Relaxed surfaces of Na2PbNiO4 (P2/m)

Miller indices refer to the conventional cell with roughly a = 5.5 Å, b = 3.3 Å, c = 5.8 Å, beta = 108.1°. A slab's termination, or an adsorbate's site, needn't be the most stable one. Unless it was free, the lattice is the bulk crystal's, which may come from another functional.

A (111) slab (16 Na, 8 Ni, 32 O and 8 Pb atoms), relaxed in r2SCAN:
64
Lattice="8.9996 0 0 -0.2838 9.1827 0 0 0 21.9969" pbc="T T F"
Na 2.204 0.066 7.432
Na 6.562 4.657 7.432
O 8.824 0.259 7.513
Na 4.339 2.261 7.536
O 1.928 2.412 7.48
O 4.182 4.85 7.513
Na 8.697 6.853 7.536
O 6.286 7.003 7.48
O 6.812 2.225 7.62
Pb 2.084 4.546 7.562
O 2.17 6.817 7.62
Pb 6.442 9.137 7.562
Ni -0.069 2.311 7.749
O -0.058 4.428 7.72
Ni 4.289 6.903 7.749
O 4.299 9.019 7.72
O 6.613 0.08 9.776
Pb 6.663 2.3 9.839
O 8.811 2.462 9.768
O 1.972 4.671 9.776
Pb 2.021 6.891 9.839
O 4.169 7.054 9.768
Ni 4.51 0.006 9.861
Na 2.193 2.291 9.862
O 6.765 4.518 9.916
Ni -0.132 4.597 9.861
Na 4.366 4.586 9.869
Na 6.551 6.883 9.862
O 2.124 9.11 9.916
Na -0.276 9.178 9.869
O 4.542 2.139 9.982
O -0.1 6.73 9.982
O 4.457 0.14 12.015
O 8.815 4.731 12.015
Na -0.008 2.284 12.128
Ni 4.489 2.273 12.136
O 6.592 2.352 12.081
Na 2.165 4.579 12.135
Ni -0.152 6.864 12.136
O 1.95 6.943 12.081
Na 4.35 6.875 12.128
Na 6.523 9.17 12.135
O 2.386 2.199 12.221
O 4.547 4.408 12.229
Pb 6.695 4.57 12.158
O 6.744 6.79 12.221
O -0.095 8.999 12.229
Pb 2.053 9.162 12.158
Ni 4.427 4.559 14.248
Ni -0.215 9.15 14.248
O 4.416 2.442 14.277
O 8.774 7.034 14.277
O 2.188 0.053 14.377
Pb 2.273 2.324 14.434
O 6.546 4.645 14.377
Pb 6.631 6.915 14.434
Na 4.66 0.017 14.461
O 0.176 2.02 14.484
O 2.429 4.458 14.517
Na 0.019 4.609 14.461
O 4.534 6.611 14.484
O 6.787 9.049 14.517
Na 6.796 2.213 14.564
Na 2.154 6.804 14.564

A (111) slab with Cl added as an adsorbate (1 Cl, 16 Na, 8 Ni, 32 O and 8 Pb atoms, net moment 1 μB), relaxed in r2SCAN with the first 32 atoms held:
65
Lattice="8.9996 0 0 -0.2838 9.1827 0 0 0 21.9969" pbc="T T F"
Na 2.204 0.066 6.182
O 1.928 2.412 6.23
Na 6.562 4.657 6.182
O 6.286 7.003 6.23
O 8.824 0.259 6.263
Na 4.339 2.261 6.286
Pb 2.084 4.546 6.312
O 4.182 4.85 6.263
Na 8.697 6.853 6.286
Pb 6.442 9.137 6.312
O 6.812 2.225 6.37
O 2.17 6.817 6.37
Ni -0.069 2.311 6.499
O -0.058 4.428 6.47
Ni 4.289 6.903 6.499
O 4.299 9.019 6.47
O 6.613 0.08 8.526
O 8.811 2.462 8.518
O 1.972 4.671 8.526
O 4.169 7.054 8.518
Ni 4.51 0.006 8.611
Na 2.193 2.291 8.612
Pb 6.663 2.3 8.589
Ni -0.132 4.597 8.611
Na 4.366 4.586 8.619
Pb 2.021 6.891 8.589
Na 6.551 6.883 8.612
Na -0.276 9.178 8.619
O 4.542 2.139 8.732
O 6.765 4.518 8.666
O -0.1 6.73 8.732
O 2.124 9.11 8.666
O 4.463 0.146 10.775
O 6.606 2.363 10.82
O 8.813 4.736 10.792
O 1.941 6.944 10.825
Pb 2.338 0 10.915
Na 6.781 -0.001 10.899
Na 0.024 2.28 10.897
Ni 4.477 2.285 10.878
Na 2.179 4.55 10.889
Pb 6.698 4.565 10.883
Ni -0.152 6.869 10.888
Na 4.33 6.896 10.88
O 2.405 2.193 11.008
O 4.551 4.448 10.952
O 6.733 6.782 10.982
O -0.116 8.986 10.985
O 4.471 2.601 12.908
Ni 4.468 4.507 12.999
O 8.748 6.987 13.036
Ni -0.219 9.14 12.997
O 2.176 0.019 13.085
O 6.41 4.592 13.112
O 0.191 2.055 13.228
O 2.591 4.452 13.224
Na 0.059 4.568 13.207
O 4.508 6.408 13.22
Pb 6.611 6.904 13.18
Na 6.831 2.206 13.346
Na 2.152 6.814 13.334
O 6.747 9.023 13.285
Pb 2.301 2.272 13.355
Na 4.61 0.165 13.519
Cl 3.104 1.676 15.711

A (111) slab with Cl added as an adsorbate (1 Cl, 16 Na, 8 Ni, 32 O and 8 Pb atoms, net moment 1 μB), relaxed in r2SCAN with the first 32 atoms held:
65
Lattice="8.9996 0 0 -0.2838 9.1827 0 0 0 21.9969" pbc="T T F"
Na 2.204 0.066 6.182
O 1.928 2.412 6.23
Na 6.562 4.657 6.182
O 6.286 7.003 6.23
O 8.824 0.259 6.263
Na 4.339 2.261 6.286
Pb 2.084 4.546 6.312
O 4.182 4.85 6.263
Na 8.697 6.853 6.286
Pb 6.442 9.137 6.312
O 6.812 2.225 6.37
O 2.17 6.817 6.37
Ni -0.069 2.311 6.499
O -0.058 4.428 6.47
Ni 4.289 6.903 6.499
O 4.299 9.019 6.47
O 6.613 0.08 8.526
O 8.811 2.462 8.518
O 1.972 4.671 8.526
O 4.169 7.054 8.518
Ni 4.51 0.006 8.611
Na 2.193 2.291 8.612
Pb 6.663 2.3 8.589
Ni -0.132 4.597 8.611
Na 4.366 4.586 8.619
Pb 2.021 6.891 8.589
Na 6.551 6.883 8.612
Na -0.276 9.178 8.619
O 4.542 2.139 8.732
O 6.765 4.518 8.666
O -0.1 6.73 8.732
O 2.124 9.11 8.666
O 8.824 4.723 10.736
O 4.464 0.132 10.782
O 6.593 2.346 10.826
O 1.954 6.958 10.816
Na -0.001 2.297 10.878
Ni 4.497 2.27 10.893
Na 2.171 4.595 10.899
Pb 6.703 4.561 10.911
Ni -0.147 6.836 10.894
Na 4.355 6.871 10.897
Pb 2.061 9.166 10.9
Na 6.534 9.162 10.855
O 2.41 2.194 10.965
O 4.553 4.405 10.99
O 6.75 6.774 10.963
O -0.103 9.013 11.123
O -0.192 6.907 12.942
O 4.414 2.4 13.037
Ni 4.457 4.576 13.009
O 2.095 0.035 13.087
O 6.541 4.628 13.127
Ni -0.142 9.109 13.092
O 6.938 9.053 13.113
Na 4.701 0.006 13.22
O 0.214 2.148 13.165
Pb 2.284 2.359 13.194
Na 0.039 4.574 13.239
Pb 6.691 6.899 13.189
O 2.481 4.49 13.268
O 4.591 6.665 13.254
Na 6.868 2.209 13.384
Na 2.134 6.819 13.492
Cl -0.107 8.985 15.298

A (111) slab (16 Na, 8 Ni, 32 O and 8 Pb atoms), relaxed in r2SCAN with the first 32 atoms held:
64
Lattice="8.9996 0 0 -0.2838 9.1827 0 0 0 21.9969" pbc="T T F"
Na 2.204 0.066 6.182
O 1.928 2.412 6.23
Na 6.562 4.657 6.182
O 6.286 7.003 6.23
O 8.824 0.259 6.263
Na 4.339 2.261 6.286
Pb 2.084 4.546 6.312
O 4.182 4.85 6.263
Na 8.697 6.853 6.286
Pb 6.442 9.137 6.312
O 6.812 2.225 6.37
O 2.17 6.817 6.37
Ni -0.069 2.311 6.499
O -0.058 4.428 6.47
Ni 4.289 6.903 6.499
O 4.299 9.019 6.47
O 6.613 0.08 8.526
O 8.811 2.462 8.518
O 1.972 4.671 8.526
O 4.169 7.054 8.518
Ni 4.51 0.006 8.611
Na 2.193 2.291 8.612
Pb 6.663 2.3 8.589
Ni -0.132 4.597 8.611
Na 4.366 4.586 8.619
Pb 2.021 6.891 8.589
Na 6.551 6.883 8.612
Na -0.276 9.178 8.619
O 4.542 2.139 8.732
O 6.765 4.518 8.666
O -0.1 6.73 8.732
O 2.124 9.11 8.666
O 4.467 0.146 10.782
O 6.603 2.357 10.815
O 8.82 4.73 10.782
O 1.944 6.944 10.815
Pb 2.329 0.004 10.931
Na 0.028 2.274 10.892
Ni 4.477 2.293 10.907
Na 2.188 4.541 10.892
Pb 6.705 4.56 10.88
Ni -0.147 6.863 10.877
Na 4.33 6.876 10.864
Na 6.52 9.171 10.871
O 4.559 4.436 10.953
O 6.737 6.776 10.972
O -0.118 8.972 10.974
O 2.408 2.189 11.078
O 4.54 2.62 12.951
Ni 4.479 4.528 13
O 8.752 6.973 13.037
Ni -0.239 9.136 12.981
O 6.433 4.608 13.114
O 1.908 9.132 13.109
Na 4.644 0.12 13.173
O 0.093 2.004 13.188
O 2.629 4.536 13.199
Na 0.06 4.565 13.163
O 4.525 6.435 13.21
Pb 6.626 6.896 13.169
Na 6.825 2.201 13.304
Na 2.155 6.812 13.29
O 6.723 9.01 13.266
Pb 2.259 2.283 13.441
